Relaxed structures from a DFT study of these cases:
- tetrakis(dimethylamido)hafnium adsorbed on a full inhibitor layer of methanesulfonic acid (bound by MeSO3H → CH3SO3* + ½ H2; 5.4 per nm²) on bare Cu(111)
- the reaction Hf(NMe2)4 → C8H23HfN4* + H* (by C-H scission; Hf(NMe2)4 = tetrakis(dimethylamido)hafnium) at a full inhibitor layer of methanesulfonic acid (bound by MeSO3H → CH3SO3* + ½ H2; 5.4 per nm²) on bare Cu(111)
- the reaction Hf(NMe2)4 → Hf(NMe2)3* + NMe2* (Hf(NMe2)4 = tetrakis(dimethylamido)hafnium) at a full inhibitor layer of methanesulfonic acid (bound by MeSO3H → CH3SO3* + ½ H2; 5.4 per nm²) on bare Cu(111)
- the reaction [CH3O3S]* + Hf(NMe2)4 → NMe2* + [CH3O3S]Hf(NMe2)3* (Hf(NMe2)4 = tetrakis(dimethylamido)hafnium) at a full inhibitor layer of methanesulfonic acid (bound by MeSO3H → CH3SO3* + ½ H2; 5.4 per nm²) on bare Cu(111)
- tetrakis(dimethylamido)hafnium adsorbed on a full inhibitor layer of methanesulfonic acid (bound by MeSO3H → CH3SO3* + ½ H2; 5.4 per nm²), less one molecule per cell, on bare Cu(111)
- the reaction Hf(NMe2)4 → C8H23HfN4* + H* (by C-H scission; Hf(NMe2)4 = tetrakis(dimethylamido)hafnium) at a full inhibitor layer of methanesulfonic acid (bound by MeSO3H → CH3SO3* + ½ H2; 5.4 per nm²), less one molecule per cell, on bare Cu(111)

They can include metastable forms and reference structures, such as a clean host or a free molecule. Learned potentials proposed many of the starting structures, and made any amorphous part.

A slab (C8Cu108H24O24S8), relaxed in r2SCAN+rVV10 with the first 54 atoms held:
172
Lattice="13.0813 0 0 -6.5407 11.3288 0 0 0 25" pbc="T T F"
Cu 2.907 0 6
Cu 7.267 0 6
Cu 11.628 0 6
Cu 0.727 1.259 6
Cu 5.087 1.259 6
Cu 9.448 1.259 6
Cu -1.454 2.518 6
Cu 2.907 2.518 6
Cu 7.267 2.518 6
Cu 0.727 3.776 6
Cu 5.087 3.776 6
Cu 9.448 3.776 6
Cu -1.454 5.035 6
Cu 2.907 5.035 6
Cu 7.267 5.035 6
Cu -3.634 6.294 6
Cu 0.727 6.294 6
Cu 5.087 6.294 6
Cu -1.454 7.553 6
Cu 2.907 7.553 6
Cu 7.267 7.553 6
Cu -3.634 8.811 6
Cu 0.727 8.811 6
Cu 5.087 8.811 6
Cu -5.814 10.07 6
Cu -1.453 10.07 6
Cu 2.907 10.07 6
Cu 1.454 0 8.056
Cu 5.814 0 8.056
Cu 10.174 0 8.056
Cu -0.727 1.259 8.056
Cu 3.634 1.259 8.056
Cu 7.994 1.259 8.056
Cu 1.454 2.518 8.056
Cu 5.814 2.518 8.056
Cu 10.174 2.518 8.056
Cu -0.727 3.776 8.056
Cu 3.634 3.776 8.056
Cu 7.994 3.776 8.056
Cu -2.907 5.035 8.056
Cu 1.454 5.035 8.056
Cu 5.814 5.035 8.056
Cu -0.727 6.294 8.056
Cu 3.634 6.294 8.056
Cu 7.994 6.294 8.056
Cu -2.907 7.553 8.056
Cu 1.454 7.553 8.056
Cu 5.814 7.553 8.056
Cu -5.087 8.811 8.056
Cu -0.727 8.811 8.056
Cu 3.634 8.811 8.056
Cu -2.907 10.07 8.056
Cu 1.454 10.07 8.056
Cu 5.814 10.07 8.056
Cu 10.886 1.238 10.118
Cu 2.19 1.263 10.098
Cu -0.009 2.506 10.097
Cu 8.709 2.478 10.115
Cu 2.182 3.744 10.1
Cu 6.533 3.752 10.126
Cu 10.901 3.765 10.093
Cu -0.009 5.017 10.087
Cu 4.346 5.001 10.117
Cu 8.722 5.021 10.09
Cu -2.192 6.268 10.082
Cu 2.172 6.27 10.085
Cu 6.535 6.282 10.085
Cu -0.012 7.544 10.102
Cu 4.348 7.549 10.095
Cu 8.695 7.523 10.103
Cu -2.189 8.8 10.077
Cu 2.163 8.794 10.132
Cu 6.52 8.798 10.094
Cu -4.383 10.058 10.075
Cu -0.004 10.055 10.148
Cu 4.344 10.054 10.144
Cu -2.17 11.315 10.098
Cu 6.518 11.306 10.09
Cu 6.538 1.239 10.151
Cu 4.354 2.507 10.158
Cu 2.162 11.303 10.159
Cu 0.731 1.225 12.086
Cu 5.043 1.246 12.141
Cu -1.434 2.55 12.098
Cu 0.714 3.745 12.097
Cu 9.456 3.771 12.074
Cu -1.456 5.032 12.129
Cu 2.903 4.991 12.121
Cu 7.303 5.08 12.076
Cu -3.637 6.299 12.138
Cu 0.695 6.291 12.082
Cu 5.09 6.252 12.076
Cu -1.497 7.542 12.078
Cu 2.938 7.452 12.102
Cu 7.257 7.548 12.146
Cu -3.681 8.814 12.059
Cu -1.534 10 12.135
Cu -5.79 10.064 12.131
Cu -3.676 11.291 12.081
Cu 5.132 11.287 12.14
Cu 9.437 1.231 12.167
Cu 2.872 2.453 12.225
Cu 7.284 2.49 12.161
Cu 5.067 3.779 12.197
Cu 0.673 8.748 12.176
Cu 5.078 8.769 12.159
Cu 2.912 10.023 12.179
Cu 0.713 11.278 12.211
O 1.577 4.68 13.767
O 6.382 8.551 13.759
O -2.985 6.987 13.975
O 11.93 0.249 14.117
O 4.899 1.109 14.133
O -1.515 2.656 14.08
O 7.472 5.193 14.069
O -1.087 5.492 14.073
O 2.975 7.298 14.125
O 9.657 1.158 14.157
O 7.437 2.761 14.164
O 5.345 4.006 14.226
O 0.826 8.414 14.211
O 2.897 9.731 14.168
O -1.687 10.002 14.173
O 0.452 11.2 14.237
O 2.677 2.593 14.265
S 11.055 1.356 14.584
S 6.773 4 14.605
S 2.249 8.491 14.627
S -0.964 11.222 14.631
S 1.923 3.7 14.888
S -2.214 6.042 14.867
S 6.13 8.206 15.262
H 3.742 5.155 15.372
O 5.549 6.889 15.364
H 8.284 7.294 15.429
O 10.039 5.062 15.509
H -0.88 7.83 15.588
O 0.787 3.299 15.659
H -4.801 9.073 15.68
C 3.005 4.604 15.947
C 7.775 8.133 15.898
O 5.436 9.286 15.901
C -1.48 7.074 16.089
C 11.097 1.4 16.318
C 6.91 4.071 16.345
C 2.31 8.482 16.367
C -1.07 11.264 16.364
H 2.373 5.274 16.525
H 4.423 0.088 16.62
H 12.125 1.613 16.604
H 10.42 2.196 16.629
H 3.48 3.876 16.604
H 7.971 4.189 16.561
H 3.358 8.576 16.65
H 10.742 0.445 16.707
H 6.119 0.735 16.731
H 6.335 4.934 16.675
H -0.87 6.43 16.722
H -2.284 7.523 16.67
H 1.875 7.545 16.71
H 6.558 3.13 16.765
H 1.743 9.33 16.756
H -0.683 10.333 16.773
H 7.684 7.989 16.974
O 7.858 1.314 17.836
O 0.777 10.337 18.449
O 3.102 11.059 18.384
S 8.257 0.126 18.604
C 8.15 0.603 20.315
H 7.126 0.903 20.531
H 8.834 1.432 20.484
H 1.891 11.077 20.927

A slab (C16Cu108H48HfN4O24S8), relaxed in r2SCAN+rVV10 with the first 54 atoms held:
209
Lattice="13.0813 0 0 -6.5407 11.3288 0 0 0 30" pbc="T T F"
Cu 2.907 0 6
Cu 7.267 0 6
Cu 11.628 0 6
Cu 0.727 1.259 6
Cu 5.087 1.259 6
Cu 9.448 1.259 6
Cu -1.454 2.518 6
Cu 2.907 2.518 6
Cu 7.267 2.518 6
Cu 0.727 3.776 6
Cu 5.087 3.776 6
Cu 9.448 3.776 6
Cu -1.454 5.035 6
Cu 2.907 5.035 6
Cu 7.267 5.035 6
Cu -3.634 6.294 6
Cu 0.727 6.294 6
Cu 5.087 6.294 6
Cu -1.454 7.553 6
Cu 2.907 7.553 6
Cu 7.267 7.553 6
Cu -3.634 8.811 6
Cu 0.727 8.811 6
Cu 5.087 8.811 6
Cu -5.814 10.07 6
Cu -1.453 10.07 6
Cu 2.907 10.07 6
Cu 1.454 0 8.056
Cu 5.814 0 8.056
Cu 10.174 0 8.056
Cu -0.727 1.259 8.056
Cu 3.634 1.259 8.056
Cu 7.994 1.259 8.056
Cu 1.454 2.518 8.056
Cu 5.814 2.518 8.056
Cu 10.174 2.518 8.056
Cu -0.727 3.776 8.056
Cu 3.634 3.776 8.056
Cu 7.994 3.776 8.056
Cu -2.907 5.035 8.056
Cu 1.454 5.035 8.056
Cu 5.814 5.035 8.056
Cu -0.727 6.294 8.056
Cu 3.634 6.294 8.056
Cu 7.994 6.294 8.056
Cu -2.907 7.553 8.056
Cu 1.454 7.553 8.056
Cu 5.814 7.553 8.056
Cu -5.087 8.811 8.056
Cu -0.727 8.811 8.056
Cu 3.634 8.811 8.056
Cu -2.907 10.07 8.056
Cu 1.454 10.07 8.056
Cu 5.814 10.07 8.056
Cu 2.17 1.245 10.029
Cu 6.539 1.232 10.1
Cu 10.899 1.229 10.109
Cu 0.005 2.513 10.102
Cu 4.354 2.506 10.089
Cu 8.737 2.506 10.092
Cu 2.165 3.757 10.114
Cu 6.537 3.776 10.107
Cu 10.9 3.764 10.112
Cu -0.002 5.013 10.103
Cu 4.357 5.01 10.134
Cu 8.713 5.023 10.124
Cu -2.195 6.277 10.072
Cu 2.167 6.26 10.119
Cu 6.537 6.275 10.14
Cu 0.004 7.54 10.093
Cu 4.35 7.528 10.13
Cu 8.706 7.55 10.121
Cu -2.205 8.821 10.107
Cu 2.163 8.785 10.113
Cu 6.509 8.777 10.106
Cu 4.34 10.044 10.131
Cu -4.37 10.054 10.09
Cu -2.186 11.32 10.1
Cu 2.159 11.308 10.124
Cu 6.517 11.319 10.094
Cu -0.006 10.063 10.153
Cu -1.491 7.582 12.039
Cu 2.872 0.02 12.093
Cu 0.755 1.22 12.107
Cu 5.083 1.246 12.109
Cu 9.434 1.233 12.097
Cu -1.4 2.505 12.084
Cu 2.887 2.468 12.099
Cu 7.287 2.498 12.055
Cu 9.477 3.739 12.142
Cu -1.464 5.049 12.1
Cu -3.613 6.331 12.098
Cu 0.698 6.284 12.133
Cu 2.874 7.459 12.106
Cu 7.268 7.548 12.145
Cu 2.866 10.036 12.112
Cu 7.254 10.047 12.065
Cu 7.233 0.008 12.233
Cu 5.097 3.701 12.151
Cu 0.736 3.768 12.185
Cu 2.911 4.945 12.163
Cu 7.263 4.984 12.181
Cu 5.065 6.212 12.158
Cu -3.666 8.846 12.184
Cu 0.631 8.8 12.168
Cu 5.059 8.787 12.178
Cu -1.501 10.083 12.164
Cu 5.132 11.26 12.162
H 2.208 1.256 13.06
O -0.516 6.021 13.924
O 9.603 1.247 14.064
O -1.291 2.322 14.055
O 5.205 2.865 14.101
O -3.513 6.336 14.126
O 2.638 7.423 14.091
O 2.721 9.869 14.083
O -1.782 10.454 14.139
O 7.011 0.505 14.208
O 0.631 3.938 14.223
O 9.663 3.915 14.223
O 5.144 6.271 14.206
O 7.204 7.606 14.2
O -3.891 9.272 14.243
O 7.51 4.98 14.295
O 5.068 8.704 14.326
O 5.098 11.267 14.306
O 0.619 8.715 14.43
O 3.166 4.092 14.49
S 10.981 1.215 14.591
S 8.935 5.114 14.643
S 2.068 8.681 14.635
S 5.818 7.5 14.661
H 1.285 0.267 14.753
S -0.101 4.986 14.942
H -1.53 7.781 14.999
S -2.751 9.785 15.014
S 4.186 3.264 15.108
H 1.141 2.037 15.329
H 6.914 2.936 15.357
C 1.01 0.98 15.538
H 1.97 5.931 15.503
H 8.569 2.426 15.647
S 7.126 0.635 15.663
O 3.663 2.096 15.832
O -1.187 4.564 15.786
H 5.777 4.788 15.848
C -1.945 8.422 15.772
C 7.544 2.305 15.967
C 1.042 5.75 16.034
H 7.253 9.929 16
O -3.209 10.647 16.112
O 5.821 0.408 16.323
C 10.826 1.493 16.312
C 4.995 4.231 16.349
O 1.602 11.154 16.292
H 10.507 2.53 16.409
C 9.024 5.28 16.395
H 0.577 6.667 16.391
C 5.903 7.384 16.419
H -2.688 7.888 16.357
C 2.474 8.624 16.365
H -1.162 8.836 16.407
H 3.335 9.274 16.493
N 0.539 0.609 16.647
H 8.621 6.263 16.634
H 2.71 7.595 16.614
H 10.079 0.798 16.691
H -3.006 5.212 16.667
H 6.434 6.473 16.676
H 11.811 1.372 16.767
H 4.243 4.898 16.768
H 4.893 7.354 16.818
H 6.438 8.252 16.789
C 6.872 10.529 16.837
H 8.438 4.494 16.864
H 1.179 5.051 16.857
H 1.641 9.005 16.944
H 5.794 10.348 16.936
H 7.416 2.491 17.029
H 5.38 3.557 17.115
H 2.461 3.402 17.311
Hf 4.143 0.747 17.684
H 0.878 2.828 17.845
H -3.745 9.179 17.805
H -5.736 10.216 17.773
C 1.93 2.95 18.146
H 7.162 0.56 18.496
N 2.513 1.681 18.512
N 5.503 1.829 18.83
C -3.231 9.206 18.763
H -2.611 8.298 18.853
N -2.443 10.411 18.911
H 7.591 2.206 19.013
H 1.948 3.66 18.992
C 6.854 1.392 19.129
H 0.699 1.047 19.375
H 4.158 3.286 19.534
C 1.763 1.152 19.638
H 5.872 3.753 19.631
H -3.996 9.135 19.556
C 5.162 2.914 19.731
H 2.144 0.179 19.943
H 6.944 1.067 20.178
C -1.868 10.401 20.246
H -1.156 9.57 20.374
H 5.188 0.004 20.464
H 1.816 1.829 20.507
H 5.205 2.598 20.786
H -2.65 10.265 21.011

A slab (C16Cu108H48HfN4O24S8), relaxed in r2SCAN+rVV10 with the first 54 atoms held:
209
Lattice="13.0813 0 0 -6.5407 11.3288 0 0 0 30" pbc="T T F"
Cu 2.907 0 6
Cu 7.267 0 6
Cu 11.628 0 6
Cu 0.727 1.259 6
Cu 5.087 1.259 6
Cu 9.448 1.259 6
Cu -1.454 2.518 6
Cu 2.907 2.518 6
Cu 7.267 2.518 6
Cu 0.727 3.776 6
Cu 5.087 3.776 6
Cu 9.448 3.776 6
Cu -1.454 5.035 6
Cu 2.907 5.035 6
Cu 7.267 5.035 6
Cu -3.634 6.294 6
Cu 0.727 6.294 6
Cu 5.087 6.294 6
Cu -1.454 7.553 6
Cu 2.907 7.553 6
Cu 7.267 7.553 6
Cu -3.634 8.811 6
Cu 0.727 8.811 6
Cu 5.087 8.811 6
Cu -5.814 10.07 6
Cu -1.453 10.07 6
Cu 2.907 10.07 6
Cu 1.454 0 8.056
Cu 5.814 0 8.056
Cu 10.174 0 8.056
Cu -0.727 1.259 8.056
Cu 3.634 1.259 8.056
Cu 7.994 1.259 8.056
Cu 1.454 2.518 8.056
Cu 5.814 2.518 8.056
Cu 10.174 2.518 8.056
Cu -0.727 3.776 8.056
Cu 3.634 3.776 8.056
Cu 7.994 3.776 8.056
Cu -2.907 5.035 8.056
Cu 1.454 5.035 8.056
Cu 5.814 5.035 8.056
Cu -0.727 6.294 8.056
Cu 3.634 6.294 8.056
Cu 7.994 6.294 8.056
Cu -2.907 7.553 8.056
Cu 1.454 7.553 8.056
Cu 5.814 7.553 8.056
Cu -5.087 8.811 8.056
Cu -0.727 8.811 8.056
Cu 3.634 8.811 8.056
Cu -2.907 10.07 8.056
Cu 1.454 10.07 8.056
Cu 5.814 10.07 8.056
Cu 6.544 1.217 10.104
Cu 10.888 1.229 10.082
Cu 2.164 1.258 10.113
Cu 0.011 2.493 10.11
Cu 4.355 2.488 10.107
Cu 8.743 2.485 10.114
Cu 6.551 3.739 10.071
Cu 2.166 3.765 10.109
Cu 10.887 3.78 10.127
Cu -0.026 5.007 10.117
Cu 4.357 5.012 10.079
Cu 8.713 5.009 10.141
Cu -2.193 6.282 10.145
Cu 2.183 6.312 10.101
Cu 6.514 6.252 10.076
Cu -0.027 7.546 10.084
Cu 4.33 7.544 10.116
Cu 8.712 7.521 10.067
Cu -2.187 8.804 10.103
Cu 2.177 8.824 10.126
Cu 6.524 8.825 10.081
Cu 4.327 10.045 10.115
Cu -4.409 10.053 10.11
Cu -0.017 10.062 10.103
Cu -2.188 11.319 10.106
Cu 2.191 11.306 10.128
Cu 6.546 11.304 10.137
Cu 7.221 7.507 12.009
Cu 5.101 1.264 12.148
Cu 2.938 2.506 12.137
Cu 7.296 2.452 12.061
Cu 11.633 2.474 12.055
Cu 5.098 3.754 12.053
Cu 2.901 5.049 12.072
Cu 7.224 5.019 12.128
Cu 0.734 6.296 12.058
Cu 5.036 6.326 12.132
Cu -3.685 8.792 12.051
Cu 0.699 8.784 12.07
Cu 5.072 8.779 12.101
Cu 0.806 11.246 12.106
Cu -3.668 11.295 12.076
Cu 5.071 11.275 12.065
Cu 0.701 1.19 12.183
Cu 9.491 1.192 12.166
Cu 9.438 3.748 12.178
Cu 0.704 3.789 12.155
Cu -1.467 5.012 12.214
Cu 9.368 6.305 12.154
Cu -1.442 7.568 12.151
Cu 2.868 7.612 12.214
Cu -1.524 10.054 12.153
Cu 7.215 10.001 12.331
O 6.305 4.168 13.904
O 9.821 1.197 14.145
O 9.149 3.543 14.134
O 0.74 10.884 14.076
O 0.903 1.247 14.244
O 5.62 1.351 14.167
O 2.923 2.621 14.202
O 0.71 3.662 14.208
O 4.271 5.455 14.176
O -3.7 6.542 14.188
O -1.521 7.654 14.205
O 2.764 8.281 14.226
O -1.644 10.359 14.176
O -1.627 5.24 14.308
Cu 6.5 7.747 14.257
N 6.96 9.584 14.255
H -4.059 9.124 14.501
H 4.926 10.176 14.472
H 2.064 5.547 14.635
H 0.584 6.564 14.567
S -0.588 11.302 14.602
S 1.523 2.516 14.668
S -2.304 6.494 14.684
S 5.516 5.022 14.827
S 9.445 2.368 14.993
C -4.872 9.612 15.046
C 5.858 10.166 15.049
H -1.387 3.031 15.188
C 1.437 6.25 15.172
O 6.315 6.168 15.307
H -4.583 10.646 15.25
H 6.111 11.189 15.34
S 2.392 7.67 15.504
O 8.388 2.1 15.933
C 10.911 2.764 15.893
H 4.588 3.176 15.878
H -4.992 9.124 16.02
H 5.683 9.596 15.974
H 1.089 5.829 16.116
C 5.146 4.043 16.231
O 3.571 7.273 16.323
C -0.491 11.266 16.335
C 1.567 2.57 16.406
C -2.39 6.623 16.428
O 1.585 8.535 16.391
H 11.18 1.893 16.486
H 10.703 3.609 16.546
H 3.932 11.325 16.519
H 6.856 0.615 16.611
H -0.266 10.237 16.61
H 1.931 3.563 16.668
H 6.096 3.734 16.666
H -2.683 7.648 16.674
H 2.328 10.647 16.734
H 5.087 0.242 16.752
H 2.228 1.784 16.782
H 0.554 2.448 16.784
H -3.14 5.913 16.774
H -1.415 6.367 16.844
H 4.563 4.66 16.916
C 3.205 10.993 17.272
O -3.04 9.669 17.651
H 9.466 0.55 17.862
O -0.077 4.824 17.861
O -5.133 10.922 17.909
O 3.544 0.758 18.004
H 5.927 7.822 18.107
N 3.78 9.966 18.107
S -3.715 10.823 18.243
H 5.68 10.892 18.234
Hf 2.878 8.078 18.328
H -0.25 8.471 18.288
O 1.872 6.154 18.364
H 2.204 3.427 18.924
S 0.749 5.324 18.948
H 6.092 6.241 18.892
C 4.873 10.515 18.877
C 5.774 7.283 19.045
H -0.327 10.029 19.129
C -0.009 8.979 19.222
H 11.064 0.038 19.483
N 4.39 7.357 19.464
N 1.399 8.888 19.52
H 5.298 9.772 19.547
C 1.586 3.932 19.663
H 6.45 7.721 19.793
H 0.818 3.255 20.031
O 0.069 6.005 20.017
H -0.61 8.515 20.014
C -3.646 10.572 20.006
H -4.159 9.64 20.239
H -2.603 10.514 20.312
H 2.401 0.081 20.495
H 2.197 4.291 20.489
H 4.436 5.594 20.633
C 4.145 6.653 20.705
H 1.478 10.611 20.731
C 1.746 9.544 20.758
H 3.085 6.695 20.973
H 2.818 9.471 20.953
H 4.717 7.093 21.535
H 1.207 9.092 21.603

A slab (C16Cu108H48HfN4O24S8), relaxed in r2SCAN+rVV10 with the first 54 atoms held:
209
Lattice="13.0813 0 0 -6.5407 11.3288 0 0 0 30" pbc="T T F"
Cu 2.907 0 6
Cu 7.267 0 6
Cu 11.628 0 6
Cu 0.727 1.259 6
Cu 5.087 1.259 6
Cu 9.448 1.259 6
Cu -1.454 2.518 6
Cu 2.907 2.518 6
Cu 7.267 2.518 6
Cu 0.727 3.776 6
Cu 5.087 3.776 6
Cu 9.448 3.776 6
Cu -1.454 5.035 6
Cu 2.907 5.035 6
Cu 7.267 5.035 6
Cu -3.634 6.294 6
Cu 0.727 6.294 6
Cu 5.087 6.294 6
Cu -1.454 7.553 6
Cu 2.907 7.553 6
Cu 7.267 7.553 6
Cu -3.634 8.811 6
Cu 0.727 8.811 6
Cu 5.087 8.811 6
Cu -5.814 10.07 6
Cu -1.453 10.07 6
Cu 2.907 10.07 6
Cu 1.454 0 8.056
Cu 5.814 0 8.056
Cu 10.174 0 8.056
Cu -0.727 1.259 8.056
Cu 3.634 1.259 8.056
Cu 7.994 1.259 8.056
Cu 1.454 2.518 8.056
Cu 5.814 2.518 8.056
Cu 10.174 2.518 8.056
Cu -0.727 3.776 8.056
Cu 3.634 3.776 8.056
Cu 7.994 3.776 8.056
Cu -2.907 5.035 8.056
Cu 1.454 5.035 8.056
Cu 5.814 5.035 8.056
Cu -0.727 6.294 8.056
Cu 3.634 6.294 8.056
Cu 7.994 6.294 8.056
Cu -2.907 7.553 8.056
Cu 1.454 7.553 8.056
Cu 5.814 7.553 8.056
Cu -5.087 8.811 8.056
Cu -0.727 8.811 8.056
Cu 3.634 8.811 8.056
Cu -2.907 10.07 8.056
Cu 1.454 10.07 8.056
Cu 5.814 10.07 8.056
Cu 6.543 1.217 10.107
Cu 10.887 1.229 10.084
Cu 2.167 1.259 10.112
Cu 0.01 2.493 10.108
Cu 4.356 2.488 10.111
Cu 8.744 2.486 10.113
Cu 6.551 3.74 10.069
Cu 2.164 3.764 10.107
Cu 10.888 3.781 10.124
Cu -0.027 5.009 10.115
Cu 4.357 5.013 10.082
Cu 8.714 5.013 10.136
Cu -2.193 6.285 10.145
Cu 2.182 6.314 10.098
Cu 6.511 6.255 10.079
Cu -0.026 7.548 10.083
Cu 4.33 7.542 10.12
Cu 8.708 7.523 10.071
Cu -2.186 8.806 10.103
Cu 2.18 8.825 10.127
Cu 6.524 8.823 10.082
Cu 4.328 10.046 10.112
Cu -4.406 10.054 10.108
Cu -0.014 10.064 10.105
Cu -2.185 11.319 10.108
Cu 2.192 11.307 10.132
Cu 6.548 11.303 10.133
Cu 7.212 7.507 12.02
Cu 2.935 2.515 12.14
Cu 7.296 2.453 12.058
Cu 11.633 2.474 12.055
Cu 5.096 3.757 12.055
Cu 7.228 5.02 12.118
Cu 2.893 5.05 12.066
Cu 0.732 6.297 12.056
Cu 5.031 6.325 12.147
Cu -3.68 8.794 12.051
Cu 0.704 8.787 12.071
Cu 5.064 8.784 12.098
Cu -3.663 11.299 12.073
Cu 0.804 11.254 12.112
Cu 5.074 11.273 12.063
Cu 0.704 1.188 12.172
Cu 9.494 1.196 12.174
Cu 5.097 1.264 12.16
Cu 0.699 3.79 12.154
Cu 9.439 3.753 12.167
Cu -1.468 5.014 12.21
Cu 9.369 6.311 12.155
Cu -1.437 7.57 12.151
Cu 2.864 7.606 12.217
Cu -1.518 10.055 12.156
Cu 7.221 9.996 12.319
O 6.309 4.127 13.884
O 9.142 3.583 14.122
O 0.749 10.912 14.086
O 0.915 1.227 14.224
O 9.81 1.237 14.162
O 5.58 1.334 14.188
O 2.898 2.656 14.21
O 0.659 3.637 14.21
O 4.342 5.502 14.189
O -3.676 6.562 14.194
O -1.48 7.643 14.208
O 2.712 8.27 14.233
N 7.039 9.534 14.243
O -1.619 10.324 14.185
O -1.622 5.232 14.301
Cu 6.642 7.692 14.322
H -3.958 9.159 14.452
H 4.985 10.029 14.504
H 0.624 6.464 14.583
S -0.589 11.293 14.614
S 1.498 2.509 14.665
H 2.132 5.493 14.669
S -2.279 6.494 14.685
S 5.566 5 14.828
S 9.407 2.411 14.993
C -4.779 9.621 15.008
C 5.934 10.098 15.048
C 1.483 6.184 15.197
H -4.524 10.667 15.197
H -1.429 3.064 15.257
O 6.423 6.098 15.323
H 6.139 11.147 15.278
S 2.394 7.637 15.515
H 4.564 3.179 15.849
O 8.32 2.151 15.9
C 10.843 2.813 15.939
H -4.859 9.137 15.988
H 5.824 9.569 16.006
H 1.142 5.768 16.145
C 5.162 4.013 16.216
O 3.603 7.287 16.308
H 2.615 10.5 16.315
C -0.487 11.245 16.349
C 1.524 2.538 16.403
C -2.359 6.614 16.43
O 1.57 8.469 16.424
H 4.172 11.314 16.479
H 6.849 0.607 16.629
H 11.085 1.953 16.558
H 6.103 3.653 16.633
H 10.614 3.67 16.567
H -0.237 10.219 16.613
H 1.88 3.527 16.685
H -2.627 7.644 16.683
H 5.085 0.198 16.77
H 2.188 1.749 16.774
H 0.509 2.403 16.769
H -3.131 5.925 16.77
H -1.391 6.332 16.846
H 4.614 4.64 16.92
C 3.308 10.927 17.036
H 9.361 0.465 17.505
O -3.05 9.614 17.69
O -0.004 4.844 17.933
O -5.184 10.801 17.931
O 3.458 0.71 17.972
N 3.741 9.98 18.031
H 6.007 8.246 18.195
Hf 2.907 8.064 18.332
H -0.174 8.559 18.284
S -3.76 10.761 18.254
O 2.014 6.09 18.386
H 5.582 10.935 18.437
H 6.326 6.602 18.779
H 2.27 3.342 18.889
C 4.659 10.621 18.948
S 0.88 5.289 18.996
C 5.888 7.574 19.047
C 0.05 8.955 19.275
H -0.247 10.015 19.29
H 10.739 0.195 19.379
N 4.492 7.441 19.416
N 1.447 8.8 19.6
C 1.693 3.855 19.655
H 4.937 9.952 19.76
H 6.485 7.985 19.873
H 0.913 3.198 20.037
H -0.58 8.419 19.996
C -3.666 10.562 20.023
O 0.271 5.974 20.105
H -4.151 9.625 20.288
H -2.618 10.54 20.317
H 4.683 5.567 20.386
H 2.365 0.072 20.494
H 2.342 4.177 20.467
C 4.311 6.586 20.572
H 3.253 6.515 20.843
C 1.746 9.233 20.942
H 1.451 10.281 21.098
H 2.815 9.147 21.153
H 4.851 6.98 21.445
H 1.196 8.626 21.677
